Relaxed crystal structures

YCu3S3 (R-3), relaxed in HSE06:
{"group": "R-3", "cell": {"a": 6.726, "c": 19.103}, "sites": [["Y", "6c", 0, 0, 0.1664], ["Cu", "18f", 0.0007, 0.3351, 0.6234], ["S", "18f", 0.0013, 0.3383, 0.4168]]}

Cu3ScS3 (R-3), relaxed in HSE06:
{"group": "R-3", "cell": {"a": 6.598, "c": 18.46}, "sites": [["Sc", "6c", 0, 0, 0.1662], ["Cu", "18f", 0.0015, 0.3308, 0.6236], ["S", "18f", 0.0022, 0.3447, 0.4214]]}

Cu3AlS3 (R-3), relaxed in HSE06:
{"group": "R-3", "cell": {"a": 6.407, "c": 18.436}, "sites": [["Al", "6c", 0, 0, 0.1639], ["Cu", "18f", 0.0179, 0.2669, 0.6275], ["S", "18f", 0.0081, 0.3874, 0.4249]]}

Cu3BS3 (R-3), relaxed in HSE06:
{"group": "R-3", "cell": {"a": 10.278, "c": 8.688}, "sites": [["B", "6c", 0, 0, 0.2015], ["Cu", "18f", 0.2916, 0.1703, 0.0307], ["S", "18f", 0.1575, -0.0357, 0.2053]]}

Cu3ScS3 (P-31m), relaxed in HSE06:
{"group": "P-31m", "cell": {"a": 6.581, "c": 6.154}, "sites": [["Sc", "2d", "1/3", "2/3", 0.5], ["Cu", "6k", 0.3337, 0, 0.8705], ["S", "6k", 0.3391, 0, 0.2654]]}

Cu3ScS3 (P63/mmc), relaxed in HSE06:
{"group": "P6_3/mmc", "cell": {"a": 3.789, "c": 18.93}, "sites": [["Sc", "2a", 0, 0, 0], ["S", "4f", "1/3", "2/3", 0.0766], ["Cu", "4f", "1/3", "2/3", 0.6298], ["S", "2d", "1/3", "2/3", 0.75], ["Cu", "2b", 0, 0, 0.25]]}
